Relaxed structures: amorphous Nb36Ta34Zr30 oxide

A learned potential made each cell by melting and quenching, and DFT then relaxed it at 0 K.

A cell of the glass, with its volume free (Nb10O68Ta10Zr9), relaxed in r2SCAN+rVV10:
97
Lattice="11.0222 0 0 0 11.0222 0 0 0 11.0222" pbc="T T T"
O 1.671 5.701 0.243
O 7.501 2.245 0.254
O 8.197 9.548 0.304
O 3.413 0.769 0.45
Zr 6.072 6.562 0.372
O 5.503 8.56 0.507
Nb 4.101 9.897 0.493
O 0.09 9.14 0.651
Ta 5.901 2.937 0.948
O 5.997 10.992 0.854
O 6.421 4.661 1.115
Zr 0.587 7.266 1.083
O 3.821 3.539 1.224
Zr 10.582 1.539 1.393
O 4.109 6.223 1.583
O 9.545 3.195 1.832
O 9.897 6.735 1.761
O 8.748 0.549 1.88
O 7.267 7.281 1.959
Zr 6.898 9.429 1.964
O 3.504 9.415 2.119
O 1.52 1.762 2.187
O 5.501 2.221 2.669
Zr 3.272 2.426 2.943
O 1.64 7.042 2.865
O 0.048 10.646 2.891
O 8.475 9.122 3.217
Nb 3.434 6.196 3.293
Ta 8.715 7.08 3.272
O 0.249 4.394 3.466
O 5.644 8.84 3.543
O 3.104 0.392 3.617
O 2.914 4.465 3.627
O 10.56 1.773 3.693
Ta 9.502 3.6 3.661
O 8.501 5.219 3.697
Zr 9.159 0.149 3.832
O 6.823 11.004 3.785
Nb 1.179 0.513 4.091
O 8.237 2.108 4.186
O 10.376 7.57 4.221
Zr 3.808 9.539 4.235
O 5.103 5.97 4.262
O 1.936 2.472 4.648
O 1.666 9.557 4.601
Nb 6.4 1.7 4.698
O 3.16 7.613 4.739
O 4.427 2.132 4.884
O 7.612 7.464 4.965
Ta 1.045 7.751 4.967
Nb 7.007 9.244 5.135
Ta 0.925 4.1 5.22
O 6.624 3.614 5.282
O 8.541 10.204 5.501
O 10.207 3.698 5.628
O 10.972 0.151 5.668
O 1.305 5.886 5.659
Nb 5.587 5.02 5.812
O 5.042 9.934 5.774
O 2.343 0.655 6.208
O 6.507 0.936 6.318
Ta 3.319 2.309 6.44
O 4.114 4.163 6.537
O 0.451 8.017 6.728
O 1.736 3.298 6.987
O 6.373 5.966 7.139
O 6.979 9.034 7.105
Ta 0.794 0.158 7.401
O 9.428 6.451 7.56
O 2.274 9.744 7.747
O 4.403 1.508 7.792
Zr 5.635 10.484 7.761
O 10.789 1.721 7.922
Zr 7.677 7.283 8.035
Ta 0.179 6.635 8.166
O 2.212 6.828 8.324
O 4.855 8.494 8.253
O 0.271 4.769 8.633
Ta 3.081 8.427 8.717
O 10.995 10.1 8.704
O 1.962 1.232 8.822
Ta 0.761 2.961 8.981
O 8.79 8.69 9.007
O 7.013 0.161 9.152
O 4.363 10.671 9.476
Nb 3.681 1.47 9.727
O 2.651 3.422 9.69
O 7.188 6.647 9.844
O 10.954 7.444 9.829
O 4.479 5.845 10.111
O 5.088 2.634 10.228
Nb 9.97 9.443 10.165
O 9.669 0.409 10.515
O 2.845 8.737 10.597
O 0.184 2.582 10.678
Nb 7.748 0.403 10.824
Nb 3.223 4.829 10.925

A cell of the glass, with its volume free (Nb12O73Ta10Zr9), relaxed in r2SCAN+rVV10:
104
Lattice="11.012 0 0 0 11.012 0 0 0 11.012" pbc="T T T"
O 10.991 0.419 0.323
Zr 2.954 5.54 0.493
O 9.08 2.267 0.621
O 8.542 8.324 0.566
Nb 5.028 3.12 0.889
Nb 9.1 6.419 0.879
O 5.4 8.6 0.946
Zr 4.575 10.662 0.875
Zr 10.164 9.578 0.987
O 2.483 7.73 1.064
O 2.553 0.411 1.238
O 7.142 6.325 1.163
O 6.685 10.673 1.337
O 10.634 7.389 1.396
O 6.714 3.501 1.641
O 3.549 3.825 1.778
O 9.209 4.893 1.985
O 4.414 6.166 2.037
Ta 8.575 3.077 2.182
Nb 5.955 7.281 2.18
O 1.703 5.516 2.261
O 4.983 1.673 2.421
O 0.941 9.466 2.443
Ta 1.358 7.402 2.647
O 9.291 10.277 2.671
O 4.021 10.22 2.985
Nb 7.473 10.44 3.001
Ta 2.189 10.74 3.039
O 7.65 1.505 3.097
O 6.916 8.661 3.152
O 9.911 2.654 3.505
Zr 3.392 5.218 3.612
O 1.529 1.311 3.797
O 2.748 7.229 3.844
O 6.348 6.248 3.919
Ta 5.902 2.157 3.972
O 10.959 7.455 3.968
O 4.969 3.859 4.116
O 7.614 3.575 4.232
O 6.212 0.117 4.358
O 2.461 3.69 4.703
O 9.114 5.961 4.98
O 2.399 10.009 4.951
Nb 9.088 2.501 5.241
Nb 7.358 5.441 5.227
O 4.547 1.677 5.331
Zr 4.517 10.367 5.344
Nb 1.375 2.335 5.431
O 9.309 0.719 5.523
O 5.152 8.586 5.551
O 3.775 5.638 5.655
Nb 10.656 7.125 5.802
O 10.821 3.18 5.853
O 7.928 9.45 5.951
O 1.283 6.432 6.062
O 7.332 1.817 6.245
Zr 4.25 3.633 6.23
O 0.955 0.687 6.339
O 6.219 4.092 6.339
O 0.06 8.881 6.393
O 7.124 6.583 6.683
O 8.607 3.914 6.812
Ta 1.573 10.023 6.864
O 5.864 10.65 7.041
Ta 7.951 10.991 7.008
O 2.442 2.744 7.081
Zr 6.419 8.379 7.125
Nb 2.998 6.394 7.249
O 3.429 10.59 7.245
O 9.816 6.37 7.488
O 4.706 7.329 7.828
Ta 6.994 2.961 7.884
O 5.061 2.566 7.954
O 4.398 4.977 7.974
O 2.186 8.086 8.048
O 2.045 5.109 8.095
O 9.419 0.513 8.177
O 7.684 9.553 8.417
Ta 9.29 4.881 8.463
Zr 4.771 0.625 8.612
O 10.936 4.105 8.646
O 1.065 10.469 8.629
O 6.934 1.17 8.673
O 7.035 4.765 8.82
Nb 1.662 3.245 8.868
O 8.668 2.909 9.137
Ta 5.444 5.994 9.212
O 2.773 1.428 9.352
O 6.638 7.481 9.426
O 0.367 1.873 9.532
Ta 9.552 1.295 9.91
O 5.491 10.311 9.961
O 3.873 6.823 10.137
Nb 2.085 8.032 10.07
O 9.282 5.747 10.209
Nb 1.611 0.19 10.291
O 1.342 6.399 10.318
Zr 7.169 9.31 10.347
O 2.346 3.863 10.409
O 3.118 9.903 10.388
O 0.656 9.129 10.621
O 8.804 10.645 10.636
O 4.993 4.651 10.701
O 4.881 1.563 10.849

A cell of the glass, with its volume free (Nb10O68Ta10Zr9), relaxed in r2SCAN+rVV10:
97
Lattice="10.8966 0 0 0 10.8966 0 0 0 10.8966" pbc="T T T"
O 0.299 1.383 0.031
O 3.068 8.322 0.288
Ta 3.358 4.455 0.392
O 8.081 7.522 0.417
Ta 1.417 7.481 0.567
Ta 4.659 1.064 0.935
O 4.913 3.107 0.908
O 10.295 4.184 0.852
Zr 4.91 8.159 0.919
Nb 9.955 2.426 0.958
O 7.502 4.647 1.024
Zr 9.104 5.937 1.034
O 8.874 9.998 1.058
O 2.632 1.112 1.159
O 6.527 1.28 1.206
O 4.21 6.036 1.256
O 0.381 8.869 1.269
O 4.856 10.134 1.546
Nb 6.784 3.104 1.776
O 2.602 3.819 1.995
O 1.794 6.701 2.335
O 8.545 2.368 2.408
Nb 9.756 9.237 2.493
O 10.037 6.84 2.564
O 5.716 7.422 2.688
O 0.093 2.182 2.752
O 3.464 8.606 2.911
O 4.279 1.322 3.014
Zr 2.095 2.125 2.973
O 8.154 8.502 3.192
Zr 3.791 6.541 3.319
O 6.168 3.42 3.462
O 2.009 0.134 3.619
Ta 3.93 10.287 3.56
O 10.037 10.683 3.596
O 7.506 5.975 4.019
Ta 0.478 6.718 3.959
O 0.541 8.661 4.013
O 1.003 4.925 4.217
O 5.699 9.767 4.209
Zr 9.53 1.788 4.264
Nb 6.795 7.79 4.326
O 3.939 4.898 4.452
O 7.809 0.941 4.84
O 2.774 2.761 4.769
Zr 4.819 2.932 4.939
O 2.328 6.854 5.049
O 4.812 7.384 5.01
O 9.043 3.589 5.062
O 9.935 6.88 5.237
Zr 0.955 10.199 5.228
O 3.211 9.931 5.33
O 5.168 1.112 5.648
Ta 7.906 4.98 5.634
O 7.799 9.11 5.63
O 0.012 1.1 5.724
Nb 2.29 4.694 5.699
Nb 6.633 10.765 5.775
O 0.804 3.557 6.184
O 6.383 3.968 6.179
O 7.11 6.978 6.192
Nb 3.586 8.206 6.304
O 10.216 9.323 6.745
O 3.93 3.823 6.812
Ta 9.034 7.709 6.769
O 1.758 8.942 6.856
O 5.24 9.178 6.853
O 8.824 5.584 7.119
O 1.891 5.545 7.321
O 7.086 0.327 7.505
Nb 0.137 2.457 7.479
O 3.941 7.275 7.843
O 9.305 1.673 7.988
O 10.442 7.218 8.027
Ta 5.341 4.167 8.081
O 1.611 1.696 8.178
Zr 5.955 7.752 8.165
O 6.226 5.764 8.283
O 7.967 8.268 8.404
Nb 0.55 9.057 8.433
O 6.411 2.732 8.734
O 10.8 3.884 8.706
Zr 0.657 5.72 8.933
Ta 7.745 1.422 8.981
O 1.517 10.403 9.318
O 1.464 7.755 9.402
O 4.386 4.485 9.613
O 9.895 9.466 9.553
O 4.064 0.829 10.047
O 7.308 10.751 9.97
Nb 2.103 1.217 10.114
O 5.975 8.41 10.107
O 2.368 3.062 10.263
Ta 8.208 9.112 10.262
O 8.53 2.242 10.584
O 2.003 5.645 10.601
O 10.586 6.556 10.717

A cell of the glass, with its volume free (Nb11O73Ta11Zr9), relaxed in r2SCAN+rVV10:
104
Lattice="11.1145 0 0 0 11.1145 0 0 0 11.1145" pbc="T T T"
O 5.958 5.956 0.018
O 4.173 1.255 0.2
O 9.097 0.194 0.259
O 3.364 5.057 0.349
Ta 4.408 10.534 0.261
O 8.82 4.938 0.382
Zr 7.703 9.735 0.385
O 0.145 6.081 0.55
O 4.286 8.417 0.655
O 10.289 2.266 0.994
Nb 10.624 4.216 1.084
Ta 0.051 7.829 1.119
O 9.333 8.43 1.17
O 1.382 3.818 1.449
O 5.952 10.541 1.373
O 6.967 8.41 1.842
O 3.135 10.418 1.817
O 3.962 3.186 1.875
O 1.61 8.151 2.058
Nb 9.372 0.917 2.328
O 0.211 0.178 2.413
O 8.226 10.528 2.381
Nb 2.659 4.843 2.461
O 3.712 6.47 2.505
Nb 3.535 8.35 2.476
O 8.205 2.312 2.6
O 9.93 4.293 2.726
O 7.784 5.878 2.714
Ta 8.374 7.615 2.836
O 10.337 7.331 3.134
O 5.335 0.721 3.261
Ta 1.808 11.061 3.32
O 1.286 5.625 3.356
Zr 6.473 9.976 3.409
Nb 4.566 2.278 3.535
O 4.953 8.715 3.593
O 2.647 1.572 3.682
Zr 8.031 4.132 3.718
O 5.95 3.631 3.779
O 2.588 9.351 3.984
O 3.345 4.1 4.196
O 9.423 0.636 4.26
O 7.798 8.555 4.309
O 0.298 2.974 4.847
Zr 0.022 6.445 4.871
O 6.94 5.642 5.128
O 1.1 10.906 5.114
O 9.493 4.939 5.174
O 6.747 11.086 5.18
O 8.335 2.678 5.288
O 4.597 2.154 5.527
Zr 5.132 4.67 5.524
O 0.867 8.145 5.474
Zr 2.055 3.353 5.791
Ta 8.425 0.681 5.87
O 1.571 5.518 5.93
O 3.844 10.483 5.882
Nb 2.085 9.491 5.956
Ta 10.073 3.184 6.145
O 4.297 6.472 6.081
O 9.18 10.05 6.378
O 9.729 7.022 6.483
Nb 5.141 0.516 6.58
Zr 7.976 5.75 6.809
O 6.405 4.059 6.907
O 3.533 4.208 6.923
O 9.768 1.514 7.041
O 2.04 1.742 6.984
O 6.944 1.352 7.246
O 0.449 3.742 7.326
Nb 2.922 6.082 7.32
O 5.862 9.936 7.358
O 2.568 8.067 7.511
O 9.223 4.28 7.617
O 7.544 7.632 7.57
Nb 9.401 8.669 7.578
O 1.856 10.383 7.7
O 4.329 1.02 8.181
O 11.092 8.741 8.269
O 1.199 5.957 8.537
Ta 2.294 1.002 8.631
Zr 6.763 2.986 8.573
Ta 10.779 4.978 8.735
Nb 6.505 8.901 8.685
O 7.203 5.11 8.896
O 8.407 9.645 8.942
O 3.874 5.666 8.965
O 9.507 6.338 9.244
O 5.121 7.796 9.216
Nb 1.699 8.932 9.253
O 0.558 0.853 9.395
O 8.336 2.359 9.517
O 2.568 2.64 9.718
O 2.919 10.378 9.93
O 5.392 3.276 10.045
O 10.833 3.695 10.104
O 5.987 10.186 10.134
Zr 9.994 1.591 10.196
O 2.546 7.599 10.162
Ta 7.788 6.032 10.404
O 7.533 7.919 10.414
Ta 4.275 6.634 10.542
O 0.448 8.957 10.769
Ta 3.832 3.166 10.977

A cell of the glass, with its volume free (Nb10O68Ta10Zr9), relaxed in r2SCAN+rVV10:
97
Lattice="10.9275 0 0 0 10.9275 0 0 0 10.9275" pbc="T T T"
O 8.237 8.779 0.121
Ta 8.24 3.002 0.166
Ta 5.166 4.262 0.164
O 10.289 2.436 0.369
O 9.954 6.785 0.437
O 4.77 9.41 0.683
O 0.359 9.653 0.687
O 4.159 2.751 0.804
O 1.505 6.592 0.85
O 1.89 1.49 0.876
O 7.93 1.441 1.082
O 4.126 5.502 1.087
O 6.689 4.017 1.281
O 9.007 4.396 1.316
O 0.869 4.166 1.777
Nb 0.62 2.367 1.918
Nb 8.388 8.418 1.89
Zr 10.551 5.762 2.099
Zr 3.081 6.636 2.398
O 7.686 6.622 2.409
Nb 0.619 9.357 2.521
O 9.03 10.206 2.481
O 2.336 8.681 2.597
O 6.772 8.929 2.659
Zr 4.856 9.814 2.686
O 0.909 0.215 2.841
O 4.713 7.67 2.841
O 10.2 7.876 2.797
O 3.636 0.56 2.944
Ta 8.018 0.952 3.005
O 9.976 1.892 2.978
Ta 7.758 4.632 2.986
O 6.297 0.35 3.099
O 1.243 6.219 3.435
O 7.603 2.823 3.507
O 9.428 5.069 3.697
O 1.452 2.452 3.763
O 4.245 3.314 4.197
O 6.324 5.279 4.175
Zr 6.273 7.423 4.209
Nb 3.259 1.783 4.255
O 3.51 5.969 4.394
Zr 10.884 0.895 4.56
O 0.01 9.665 4.592
O 8.164 7.997 4.736
O 8.776 0.628 4.831
O 5.141 9.274 4.829
Ta 1.69 6.149 5.301
Nb 9.834 8.302 5.42
O 4.365 0.825 5.5
O 1.841 0.976 5.648
Zr 4.801 4.831 5.618
O 10.783 6.715 5.74
O 2.054 4.544 6.132
O 5.75 6.861 6.14
O 2.361 7.643 6.188
Nb 5.179 10.399 6.423
O 7.083 10.295 6.476
O 10.392 1.018 6.637
Nb 8.434 0.672 6.903
O 4.323 3.244 6.875
O 9.446 9.054 7
O 7.615 2.295 7.086
O 6.377 4.577 7.243
Ta 1.279 0.977 7.482
O 4.01 5.722 7.52
O 5.55 1.019 7.727
O 0.722 3.008 7.754
O 4.064 9.667 7.777
O 1.316 10.045 7.827
Ta 5.897 2.801 8.067
Zr 2.69 4.063 8.095
Ta 6.031 6.379 8.12
Zr 3.048 7.573 8.083
O 2.823 1.677 8.341
O 7.649 7.288 8.277
O 8.745 0.05 8.615
O 1.832 5.992 8.74
O 4.855 7.679 8.972
Zr 8.469 8.976 9.013
O 9.01 3.009 9.303
O 6.535 9.702 9.288
O 0.409 0.897 9.38
O 4.324 3.468 9.354
O 10.541 8.463 9.409
Nb 10.873 3.191 9.503
O 10.751 5.011 9.742
O 5.971 5.464 9.796
O 2.049 8.272 9.756
Ta 0.978 9.991 9.795
Nb 4.838 9.955 9.84
O 6.624 2.935 9.921
O 1.917 3.363 10.014
O 4.896 0.845 10.184
Nb 0.553 6.817 10.187
O 2.728 10.675 10.168
Ta 3.168 1.795 10.397

A cell of the glass, with its volume free (Nb12O73Ta10Zr9), relaxed in r2SCAN+rVV10:
104
Lattice="11.2657 0 0 0 11.2657 0 0 0 11.2657" pbc="T T T"
Nb 5.115 1.217 0.072
O 4.229 4.641 0.196
Zr 0.215 6.648 0.315
O 5.908 10.727 0.403
O 9.273 6.827 0.571
O 3.476 1.982 0.749
O 9.477 3.12 0.676
O 4.141 8.587 0.972
O 1.514 11.129 0.99
Zr 8.182 10.647 1.097
O 5.941 2.632 1.223
O 11.233 8.414 1.324
O 1.997 6.813 1.404
Ta 7.904 2.621 1.537
O 0.968 2.664 1.465
O 7.174 4.78 1.454
O 10.089 10.928 1.508
Ta 5.206 4.674 1.723
O 10.893 5.062 1.705
Nb 8.971 5.615 1.828
Nb 2.335 1.277 2.116
Ta 0.226 9.952 2.322
O 7.932 1.015 2.41
O 4.638 6.268 2.414
Nb 3.169 7.784 2.44
O 7.803 9.188 2.394
O 3.823 0.324 2.719
O 2.043 9.213 2.816
Zr 0.525 3.748 3.108
O 8.621 3.628 3.222
O 4.515 3.653 3.175
O 8.838 6.703 3.218
O 0.95 0.352 3.351
O 2.082 4.93 3.528
O 4.707 8.717 3.56
O 2.182 2.427 3.867
O 10.674 9.499 3.981
Nb 7.714 8.277 4.064
O 6.529 6.921 4.292
O 10.937 5.133 4.443
O 2.763 7.158 4.418
Zr 4.505 10.589 4.355
O 10.899 2.415 4.474
Ta 3.499 4.02 4.763
O 5.734 0.683 4.988
Nb 9.23 3.115 5.007
Ta 1.202 6.086 5.025
O 6.804 9.629 5.08
Nb 1.228 0.985 5.242
Zr 4.81 7.387 5.223
O 4.6 5.344 5.347
O 8.395 1.569 5.383
O 9.009 8.048 5.43
O 2.828 0.052 5.509
O 0.472 7.64 5.921
Ta 10.4 9.233 5.889
O 4.07 2.713 5.996
O 4.157 9.273 5.986
O 2.07 4.862 6.062
Zr 7.175 0.129 6.23
O 0.141 11.023 6.163
O 8.977 10.388 6.538
O 9.203 4.028 6.595
O 1.112 2.156 6.675
O 5.796 7.354 7.006
O 6.696 2.168 7.415
O 4.607 0.436 7.528
Nb 3.291 10.095 7.48
O 1.878 8.914 7.568
Nb 4.798 2.213 7.668
O 10.865 5.934 7.685
O 10.469 8.814 7.813
Ta 0.786 7.385 8.142
Zr 0.22 1.321 8.328
O 7.259 11.098 8.327
O 2.124 0.187 8.402
O 7.869 8.542 8.448
Ta 9.562 4.783 8.517
O 2.324 6.374 8.477
O 9.435 0.921 8.632
O 7.976 5.901 8.577
O 3.595 3.289 8.682
Ta 6.473 7.067 8.686
O 4.438 9.33 8.688
Nb 8.998 9.925 8.695
O 10.859 3.222 8.791
Ta 7.703 1.641 9.178
O 8.289 3.366 9.22
O 5.115 5.84 9.193
O 11.243 10.593 9.544
Zr 3.32 5.002 9.635
O 5.657 1.916 9.68
O 0.294 7.65 9.889
O 1.001 1.666 10.178
O 10.24 5.152 10.254
O 5.993 8.162 10.281
Nb 1.638 10.835 10.287
O 2.535 9.229 10.364
O 3.816 0.059 10.491
O 8.697 10.029 10.507
O 1.497 4.863 10.736
Nb 4.639 9.414 10.69
Zr 0.106 3.42 10.874
O 7.698 1.322 11.119
